Relaxed structures from a DFT study of interstitial Na at the antiphase boundary on (110) in SiC (F-43m)

They can include metastable forms and reference structures, such as a clean host or a free molecule. Learned potentials proposed many of the starting structures, and made any amorphous part.

A guest at one site (C176NaSi176, charge +1), relaxed in r2SCAN:
353
Lattice="6.1609 -8.7129 0 6.1609 8.7129 0 0 0 34.0665" pbc="T T T"
Si 4.621 -6.327 0.691
Si 7.702 -6.327 0.704
C 6.162 -5.238 0.696
Si 1.541 -1.972 0.691
Si 4.622 -1.971 0.692
Si 7.702 -1.969 0.69
Si 10.781 -1.971 0.692
C 3.081 -0.883 0.695
C 6.161 -0.881 0.69
C 9.242 -0.881 0.69
Si 4.621 2.386 0.691
Si 7.702 2.386 0.688
C 3.08 3.474 0.696
C 6.161 3.475 0.69
C 9.242 3.475 0.69
C 6.161 7.83 0.695
Si 6.161 -8.504 2.242
Si 3.081 -4.147 2.238
Si 6.161 -4.146 2.242
Si 9.242 -4.146 2.242
C 4.621 -3.06 2.218
C 7.701 -3.059 2.217
Si 3.081 0.209 2.242
Si 6.161 0.21 2.238
Si 9.242 0.21 2.238
C 1.541 1.295 2.225
C 4.621 1.297 2.217
C 7.702 1.297 2.215
C 10.782 1.297 2.217
Si 6.161 4.566 2.238
C 4.621 5.653 2.218
C 7.701 5.652 2.217
Si 4.621 -6.327 3.753
Si 7.701 -6.327 3.757
C 6.161 -5.241 3.786
Si 1.541 -1.971 3.753
Si 4.621 -1.97 3.753
Si 7.701 -1.97 3.753
Si 10.782 -1.97 3.753
C 3.081 -0.885 3.786
C 6.161 -0.884 3.784
C 9.242 -0.884 3.784
Si 4.621 2.386 3.753
Si 7.701 2.386 3.751
C 3.081 3.472 3.786
C 6.161 3.472 3.783
C 9.242 3.472 3.783
C 6.161 7.828 3.786
Si 6.161 -8.501 5.339
Si 3.081 -4.144 5.337
Si 6.161 -4.144 5.339
Si 9.242 -4.144 5.339
C 4.621 -3.064 5.26
C 7.701 -3.063 5.26
Si 3.081 0.212 5.339
Si 6.161 0.213 5.337
Si 9.242 0.213 5.337
C 1.54 1.292 5.263
C 4.621 1.293 5.26
C 7.701 1.293 5.259
C 10.782 1.293 5.26
Si 6.161 4.569 5.337
C 4.621 5.649 5.26
C 7.701 5.649 5.26
Si 4.621 -6.338 6.785
Si 7.701 -6.338 6.786
Si 1.54 -1.982 6.785
Si 4.621 -1.982 6.785
Si 7.701 -1.981 6.785
Si 10.782 -1.982 6.785
Si 4.621 2.375 6.785
Si 7.701 2.375 6.784
C 6.161 -5.245 6.913
C 3.081 -0.889 6.913
C 6.161 -0.888 6.912
C 9.242 -0.888 6.912
C 3.081 3.468 6.913
C 6.161 3.468 6.912
C 9.242 3.468 6.912
C 6.161 7.824 6.913
C 6.161 -4.558 8.397
C 3.081 -0.202 8.397
C 6.161 -0.201 8.397
C 9.242 -0.201 8.397
C 3.081 4.155 8.397
C 6.161 4.155 8.397
C 9.242 4.155 8.397
C 6.161 8.511 8.397
Si 4.621 -3.465 8.528
Si 7.701 -3.465 8.528
Si 1.54 0.891 8.528
Si 4.621 0.891 8.528
Si 7.701 0.891 8.527
Si 10.782 0.891 8.528
Si 4.621 5.248 8.528
Si 7.701 5.247 8.528
Si 6.161 -5.659 9.975
C 4.621 -2.383 10.049
C 7.701 -2.383 10.049
Si 3.08 -1.303 9.975
Si 6.161 -1.302 9.975
Si 9.241 -1.302 9.975
C 1.54 1.973 10.049
C 4.621 1.973 10.049
C 7.701 1.973 10.049
C 10.782 1.973 10.049
Si 3.08 3.054 9.975
Si 6.161 3.054 9.975
Si 9.241 3.054 9.975
C 4.621 6.33 10.049
C 7.701 6.329 10.049
Si 6.161 7.41 9.975
C 6.161 -4.562 11.524
C 3.08 -0.206 11.524
C 6.161 -0.206 11.525
C 9.241 -0.206 11.525
C 3.08 4.151 11.524
C 6.161 4.15 11.525
C 9.241 4.15 11.525
C 6.161 8.507 11.524
Si 4.621 -3.476 11.559
Si 7.701 -3.476 11.559
Si 1.54 0.88 11.559
Si 4.621 0.88 11.559
Si 7.701 0.88 11.56
Si 10.782 0.88 11.559
Si 4.621 5.236 11.559
Si 7.701 5.236 11.559
Si 6.161 -5.657 13.072
C 4.621 -2.387 13.092
C 7.701 -2.387 13.092
Si 3.08 -1.301 13.072
Si 6.161 -1.3 13.073
Si 9.241 -1.3 13.073
C 1.54 1.969 13.09
C 4.621 1.969 13.092
C 7.701 1.969 13.092
C 10.782 1.969 13.092
Si 3.08 3.056 13.072
Si 6.161 3.056 13.073
Si 9.241 3.056 13.073
C 4.621 6.326 13.092
C 7.701 6.326 13.092
Si 6.161 7.412 13.072
C 6.161 -4.565 14.616
Si 4.621 -3.477 14.62
Si 7.701 -3.476 14.62
C 3.08 -0.209 14.616
C 6.161 -0.208 14.617
C 9.241 -0.209 14.617
Si 1.54 0.88 14.618
Si 4.621 0.88 14.62
Si 7.701 0.88 14.621
Si 10.782 0.88 14.62
C 3.08 4.148 14.616
C 6.161 4.148 14.617
C 9.241 4.148 14.617
Si 4.621 5.236 14.62
Si 7.701 5.236 14.621
C 6.161 8.504 14.616
Si 6.161 -5.657 16.152
C 4.621 -2.388 16.159
C 7.701 -2.387 16.159
Si 3.081 -1.301 16.153
Si 6.161 -1.3 16.155
Si 9.241 -1.3 16.155
C 1.54 1.969 16.154
C 4.62 1.968 16.159
C 7.701 1.969 16.16
C 10.782 1.968 16.159
Si 3.08 3.056 16.152
Si 6.161 3.056 16.155
Si 9.241 3.056 16.155
C 4.62 6.325 16.159
C 7.701 6.324 16.159
Si 6.161 7.412 16.153
C 6.161 -4.565 17.698
Si 4.621 -3.477 17.688
Si 7.701 -3.476 17.689
C 3.081 -0.21 17.699
C 6.161 -0.209 17.702
C 9.241 -0.209 17.702
Si 1.54 0.878 17.681
Si 4.621 0.879 17.689
Si 7.701 0.88 17.691
Si 10.781 0.879 17.689
C 3.08 4.147 17.698
C 6.161 4.147 17.702
C 9.242 4.147 17.702
Si 4.62 5.235 17.688
Si 7.701 5.235 17.689
C 6.161 8.503 17.699
Si 6.161 -5.658 19.231
C 4.622 -2.389 19.226
C 7.701 -2.388 19.227
Si 3.081 -1.304 19.233
Si 6.161 -1.301 19.239
Si 9.241 -1.301 19.239
C 1.54 1.968 19.213
C 4.62 1.967 19.227
C 7.701 1.968 19.23
C 10.782 1.967 19.227
Si 3.08 3.054 19.231
Si 6.161 3.054 19.239
Si 9.241 3.054 19.239
C 4.62 6.324 19.226
C 7.701 6.323 19.227
Si 6.16 7.409 19.233
Si 4.623 -3.481 20.749
Si 1.54 0.875 20.727
Si 4.619 5.232 20.749
C 6.163 -4.565 20.787
Si 7.701 -3.477 20.752
C 3.081 -0.21 20.79
C 6.161 -0.208 20.797
C 9.241 -0.207 20.797
Si 4.623 0.879 20.752
Si 7.701 0.88 20.757
Si 10.78 0.879 20.752
C 3.079 4.148 20.787
C 6.16 4.148 20.797
C 9.242 4.148 20.797
Si 7.701 5.232 20.752
C 6.16 8.503 20.79
C 1.54 1.971 22.239
Si 6.155 -5.659 22.327
C 4.626 -2.392 22.269
C 7.701 -2.386 22.272
Si 3.09 -1.32 22.325
Si 6.164 -1.304 22.341
Si 9.239 -1.304 22.341
C 4.622 1.972 22.271
C 7.701 1.972 22.277
C 10.78 1.972 22.271
Si 3.086 3.054 22.327
Si 6.163 3.054 22.344
Si 9.24 3.054 22.344
C 4.615 6.321 22.269
C 7.701 6.323 22.271
Si 6.152 7.392 22.325
Si 1.54 0.801 23.671
Si 4.62 -3.469 23.79
Si 7.701 -3.463 23.794
Si 4.627 0.891 23.787
Si 7.701 0.893 23.797
Si 10.776 0.891 23.787
Si 4.621 5.244 23.79
Si 7.701 5.247 23.796
C 6.158 -4.56 23.913
C 3.093 -0.219 23.906
C 6.162 -0.202 23.928
C 9.241 -0.202 23.928
C 3.083 4.153 23.913
C 6.162 4.155 23.935
C 9.241 4.155 23.935
C 6.148 8.494 23.906
Si 7.701 -6.489 25.354
C 6.149 -5.256 25.385
C 3.074 -0.878 25.404
C 6.157 -0.879 25.421
C 9.245 -0.879 25.421
C 3.093 3.457 25.384
C 6.165 3.475 25.426
C 9.238 3.475 25.426
C 6.168 7.834 25.404
Si 4.608 -6.345 25.544
Si 1.54 -1.98 25.542
Si 4.605 -1.954 25.522
Si 7.701 -1.965 25.542
Si 10.797 -1.954 25.522
Si 4.634 2.367 25.544
Si 7.701 2.372 25.552
Si 6.157 -8.504 27.007
Na 7.702 -5.223 27.029
Si 3.046 -4.142 27.01
Si 5.984 -4.001 27.014
Si 9.419 -4.001 27.014
Si 3.085 0.209 27.007
Si 6.16 0.219 27.01
Si 9.243 0.219 27.01
Si 6.196 4.571 27.01
C 4.524 -2.979 27.088
C 7.702 -3.013 27.087
C 1.541 1.273 27.069
C 4.619 1.302 27.084
C 7.701 1.298 27.084
C 10.784 1.302 27.084
C 4.718 5.734 27.088
C 7.701 5.671 27.085
Si 4.608 -6.328 28.611
C 6.135 -5.231 28.596
Si 1.541 -1.962 28.613
Si 4.604 -1.933 28.635
Si 7.702 -1.948 28.617
Si 10.799 -1.933 28.635
C 3.071 -0.862 28.582
C 6.155 -0.871 28.571
C 9.248 -0.871 28.571
Si 4.634 2.385 28.611
Si 7.702 2.386 28.603
C 3.107 3.482 28.596
C 6.167 3.481 28.563
C 9.236 3.481 28.563
C 6.171 7.851 28.582
Si 7.702 -6.442 28.77
Si 3.079 -4.143 30.127
Si 6.156 -4.137 30.145
Si 9.247 -4.137 30.145
C 7.702 -3.053 30.14
C 4.617 -3.049 30.142
Si 6.163 0.215 30.134
Si 9.24 0.215 30.134
C 4.622 1.3 30.146
C 7.702 1.303 30.138
C 10.781 1.3 30.146
Si 6.164 4.57 30.127
C 4.625 5.664 30.142
C 7.702 5.66 30.139
Si 6.142 -8.521 30.157
Si 3.1 0.192 30.157
C 1.541 1.246 30.234
Si 4.62 -6.324 31.686
Si 7.702 -6.318 31.73
C 6.162 -5.235 31.679
Si 1.541 -1.975 31.687
Si 4.625 -1.972 31.691
Si 7.702 -1.969 31.684
Si 10.778 -1.972 31.691
C 3.086 -0.89 31.685
C 6.162 -0.879 31.67
C 9.241 -0.879 31.67
Si 4.623 2.389 31.686
Si 7.702 2.389 31.68
C 3.08 3.478 31.679
C 6.161 3.479 31.666
C 9.242 3.479 31.666
C 6.157 7.823 31.685
Si 6.159 -8.505 33.23
Si 3.081 -4.148 33.22
Si 6.162 -4.145 33.229
Si 9.241 -4.145 33.229
C 4.623 -3.061 33.217
C 7.702 -3.057 33.215
Si 3.083 0.208 33.23
Si 6.162 0.211 33.22
Si 9.241 0.211 33.22
C 1.541 1.295 33.235
C 4.621 1.299 33.215
C 7.702 1.3 33.211
C 10.782 1.299 33.215
Si 6.161 4.565 33.22
C 4.619 5.652 33.217
C 7.702 5.652 33.215

A guest at one site (C176NaSi176, charge +1), relaxed in r2SCAN:
353
Lattice="6.1609 -8.7129 0 6.1609 8.7129 0 0 0 34.0665" pbc="T T T"
Si 4.613 -6.32 0.638
Si 7.701 -6.303 0.609
Si 1.54 -1.981 0.647
Si 4.633 -1.987 0.643
Si 10.769 -1.987 0.643
C 3.092 -0.899 0.628
Si 4.628 2.393 0.638
C 6.15 7.814 0.628
C 6.156 -5.233 0.654
Si 7.701 -1.976 0.654
C 6.163 -0.885 0.668
C 9.24 -0.885 0.668
Si 7.701 2.38 0.653
C 3.086 3.48 0.654
C 6.163 3.472 0.658
C 9.24 3.472 0.658
Si 6.063 -8.507 2.108
Si 3.179 0.205 2.108
C 1.54 1.349 2.126
Si 3.092 -4.168 2.203
Si 6.159 -4.143 2.195
Si 9.243 -4.143 2.195
C 4.624 -3.068 2.188
C 7.701 -3.062 2.197
Si 6.179 0.201 2.213
Si 9.223 0.201 2.213
C 4.654 1.312 2.186
C 7.701 1.299 2.2
C 10.748 1.312 2.186
Si 6.149 4.545 2.203
C 4.617 5.645 2.188
C 7.701 5.615 2.175
Si 4.617 -6.328 3.738
Si 7.701 -6.192 3.746
Si 1.54 -2.122 3.738
Si 4.665 -2.009 3.74
Si 7.701 -1.978 3.739
Si 10.737 -2.009 3.74
Si 4.624 2.385 3.738
Si 7.701 2.381 3.738
C 6.139 -5.209 3.775
C 3.156 -0.951 3.776
C 6.172 -0.887 3.775
C 9.23 -0.887 3.775
Na 1.54 0.199 3.757
C 3.102 3.504 3.775
C 6.16 3.47 3.774
C 9.242 3.47 3.774
C 6.085 7.761 3.776
Si 3.092 -4.166 5.347
C 4.624 -3.072 5.271
C 7.701 -3.063 5.261
Si 6.177 0.207 5.335
Si 9.224 0.206 5.335
C 4.651 1.31 5.269
C 7.701 1.297 5.257
C 10.751 1.31 5.269
C 1.54 1.365 5.349
Si 6.149 4.547 5.347
C 4.617 5.641 5.271
C 7.701 5.611 5.287
Si 6.07 -8.498 5.443
Si 6.159 -4.139 5.355
Si 9.243 -4.139 5.355
Si 3.171 0.215 5.443
Si 4.616 -6.332 6.81
Si 1.54 -1.986 6.799
Si 4.635 -1.996 6.803
Si 7.701 -1.985 6.794
Si 10.767 -1.996 6.803
Si 4.625 2.381 6.81
Si 7.701 2.369 6.795
Si 7.701 -6.302 6.857
C 6.156 -5.233 6.937
C 6.163 -0.888 6.917
C 9.239 -0.888 6.917
C 3.085 3.48 6.937
C 6.161 3.465 6.93
C 9.241 3.465 6.93
C 3.092 -0.899 6.959
C 6.149 7.814 6.959
C 6.159 -4.549 8.422
C 3.081 -0.203 8.431
C 6.16 -0.201 8.406
C 9.241 -0.201 8.406
C 3.082 4.163 8.422
C 6.162 4.16 8.411
C 9.24 4.16 8.411
C 6.16 8.509 8.431
Si 7.701 0.891 8.542
Si 7.701 5.25 8.55
Si 4.621 -3.464 8.555
Si 7.701 -3.458 8.551
Si 1.54 0.892 8.568
Si 4.621 0.89 8.553
Si 10.781 0.89 8.553
Si 4.62 5.249 8.555
Si 6.16 -5.655 10.003
Si 3.08 -1.302 10.009
Si 6.16 -1.299 9.996
Si 9.241 -1.299 9.996
Si 3.08 3.058 10.003
Si 6.162 3.057 9.997
Si 9.24 3.057 9.997
Si 6.161 7.411 10.009
C 4.619 -2.38 10.068
C 7.701 -2.378 10.066
C 1.54 1.976 10.079
C 4.621 1.976 10.065
C 7.701 1.974 10.06
C 10.78 1.976 10.065
C 4.621 6.333 10.068
C 7.701 6.33 10.068
C 6.16 -4.558 11.544
C 3.08 -0.202 11.547
C 6.16 -0.202 11.539
C 9.241 -0.202 11.539
C 3.08 4.155 11.544
C 6.16 4.153 11.541
C 9.241 4.153 11.541
C 6.161 8.511 11.547
Si 4.62 -3.473 11.585
Si 7.701 -3.472 11.583
Si 1.54 0.884 11.592
Si 4.62 0.884 11.584
Si 7.701 0.884 11.58
Si 10.781 0.884 11.584
Si 4.62 5.24 11.585
Si 7.701 5.238 11.584
Si 6.161 -5.652 13.099
C 4.62 -2.383 13.109
C 7.701 -2.383 13.108
Si 3.08 -1.297 13.101
Si 6.16 -1.296 13.096
Si 9.241 -1.296 13.096
C 1.54 1.974 13.114
C 4.62 1.973 13.109
C 7.701 1.973 13.107
C 10.781 1.973 13.109
Si 3.08 3.061 13.1
Si 6.16 3.06 13.097
Si 9.241 3.06 13.097
C 4.62 6.33 13.109
C 7.701 6.329 13.109
Si 6.16 7.416 13.101
C 6.16 -4.56 14.635
Si 4.62 -3.472 14.645
Si 7.701 -3.472 14.645
C 3.08 -0.204 14.636
C 6.16 -0.204 14.633
C 9.241 -0.204 14.633
Si 1.54 0.884 14.648
Si 4.62 0.884 14.645
Si 7.701 0.884 14.643
Si 10.781 0.884 14.645
C 3.08 4.153 14.635
C 6.16 4.152 14.633
C 9.241 4.152 14.634
Si 4.62 5.241 14.645
Si 7.701 5.24 14.645
C 6.16 8.508 14.636
Si 6.16 -5.652 16.18
C 4.62 -2.383 16.176
C 7.701 -2.383 16.175
Si 3.08 -1.296 16.18
Si 6.16 -1.295 16.178
Si 9.241 -1.296 16.178
C 1.54 1.973 16.178
C 4.62 1.973 16.176
C 7.701 1.973 16.175
C 10.781 1.973 16.176
Si 3.08 3.061 16.18
Si 6.16 3.061 16.178
Si 9.241 3.061 16.179
C 4.62 6.33 16.176
C 7.701 6.329 16.176
Si 6.16 7.417 16.18
C 6.16 -4.561 17.718
Si 4.62 -3.473 17.713
Si 7.701 -3.472 17.712
C 3.08 -0.205 17.718
C 6.16 -0.204 17.717
C 9.241 -0.205 17.717
Si 1.54 0.884 17.714
Si 4.62 0.884 17.712
Si 7.701 0.884 17.712
Si 10.781 0.884 17.712
C 3.08 4.152 17.718
C 6.16 4.152 17.717
C 9.241 4.152 17.717
Si 4.62 5.24 17.713
Si 7.701 5.24 17.713
C 6.16 8.508 17.718
C 4.62 -2.384 19.242
C 7.701 -2.383 19.242
C 1.54 1.973 19.243
C 4.62 1.973 19.242
C 7.701 1.973 19.242
C 10.781 1.973 19.242
C 4.62 6.329 19.242
C 7.701 6.329 19.242
Si 6.16 -5.653 19.26
Si 3.08 -1.297 19.26
Si 6.16 -1.297 19.26
Si 9.241 -1.297 19.26
Si 3.08 3.06 19.26
Si 6.16 3.06 19.26
Si 9.241 3.06 19.26
Si 6.16 7.416 19.26
C 6.16 -4.559 20.809
Si 4.62 -3.474 20.773
Si 7.701 -3.473 20.773
C 3.08 -0.203 20.809
C 6.16 -0.203 20.809
C 9.241 -0.203 20.809
Si 1.54 0.883 20.773
Si 4.62 0.883 20.773
Si 7.701 0.883 20.773
Si 10.781 0.883 20.773
C 3.08 4.154 20.809
C 6.16 4.153 20.809
C 9.241 4.153 20.809
Si 4.62 5.239 20.773
Si 7.701 5.239 20.773
C 6.16 8.51 20.809
C 4.62 -2.381 22.284
C 7.701 -2.381 22.284
C 1.54 1.976 22.283
C 4.62 1.976 22.284
C 7.701 1.975 22.284
C 10.781 1.976 22.284
C 4.62 6.332 22.284
C 7.701 6.332 22.284
Si 6.161 -5.657 22.357
Si 3.08 -1.3 22.357
Si 6.16 -1.3 22.357
Si 9.241 -1.3 22.357
Si 3.08 3.056 22.357
Si 6.16 3.056 22.357
Si 9.241 3.056 22.357
Si 6.161 7.412 22.357
Si 4.62 -3.464 23.804
Si 7.701 -3.464 23.804
Si 1.54 0.893 23.803
Si 4.62 0.893 23.804
Si 7.701 0.892 23.804
Si 10.781 0.893 23.804
Si 4.62 5.249 23.804
Si 7.701 5.249 23.804
C 6.161 -4.556 23.936
C 3.08 -0.2 23.935
C 6.161 -0.2 23.936
C 9.241 -0.2 23.936
C 3.08 4.157 23.936
C 6.161 4.156 23.936
C 9.241 4.156 23.936
C 6.161 8.513 23.935
C 6.161 -5.244 25.419
C 3.08 -0.888 25.419
C 6.161 -0.888 25.42
C 9.241 -0.888 25.42
C 3.08 3.469 25.419
C 6.161 3.468 25.42
C 9.241 3.468 25.42
C 6.161 7.825 25.419
Si 4.621 -6.337 25.547
Si 7.701 -6.337 25.545
Si 1.54 -1.981 25.546
Si 4.621 -1.981 25.547
Si 7.701 -1.981 25.547
Si 10.781 -1.981 25.547
Si 4.62 2.375 25.547
Si 7.701 2.375 25.548
Si 6.161 -8.5 26.991
Si 3.08 -4.144 26.994
Si 6.161 -4.144 26.993
Si 9.241 -4.144 26.993
Si 3.08 0.212 26.991
Si 6.161 0.212 26.994
Si 9.241 0.212 26.994
Si 6.161 4.568 26.994
C 4.621 -3.064 27.072
C 7.701 -3.063 27.073
C 1.54 1.293 27.069
C 4.62 1.293 27.072
C 7.701 1.293 27.073
C 10.782 1.293 27.072
C 4.621 5.649 27.072
C 7.701 5.649 27.072
C 6.161 -5.241 28.546
C 3.08 -0.886 28.544
C 6.161 -0.885 28.549
C 9.241 -0.885 28.549
C 3.08 3.472 28.546
C 6.161 3.471 28.548
C 9.241 3.471 28.548
C 6.161 7.827 28.544
Si 4.62 -6.327 28.578
Si 7.701 -6.327 28.574
Si 1.54 -1.971 28.577
Si 4.621 -1.971 28.578
Si 7.701 -1.971 28.58
Si 10.781 -1.971 28.578
Si 4.621 2.386 28.578
Si 7.701 2.385 28.58
Si 6.161 -8.504 30.084
Si 3.08 -4.149 30.092
Si 6.161 -4.147 30.09
Si 9.241 -4.148 30.09
C 4.621 -3.061 30.114
C 7.701 -3.06 30.116
Si 3.081 0.209 30.084
Si 6.161 0.208 30.094
Si 9.241 0.208 30.094
C 1.54 1.295 30.106
C 4.621 1.296 30.114
C 7.701 1.295 30.117
C 10.781 1.296 30.114
Si 6.161 4.564 30.092
C 4.621 5.651 30.114
C 7.701 5.651 30.114
Si 4.62 -6.328 31.639
Si 7.701 -6.328 31.628
C 6.161 -5.24 31.638
Si 1.54 -1.973 31.637
Si 4.621 -1.972 31.638
Si 7.701 -1.972 31.643
Si 10.781 -1.972 31.638
C 3.08 -0.885 31.629
C 6.161 -0.883 31.643
C 9.242 -0.883 31.643
Si 4.621 2.385 31.639
Si 7.701 2.383 31.644
C 3.08 3.472 31.638
C 6.162 3.473 31.642
C 9.241 3.473 31.642
C 6.161 7.828 31.629
Si 6.159 -8.505 33.154
Si 3.08 -4.149 33.176
Si 6.16 -4.147 33.171
Si 9.243 -4.147 33.171
C 4.622 -3.064 33.178
C 7.701 -3.061 33.186
Si 3.082 0.208 33.154
Si 6.162 0.205 33.181
Si 9.24 0.205 33.181
C 1.54 1.294 33.167
C 4.621 1.294 33.183
C 7.701 1.294 33.189
C 10.781 1.294 33.183
Si 6.162 4.564 33.176
C 4.62 5.649 33.178
C 7.701 5.653 33.183
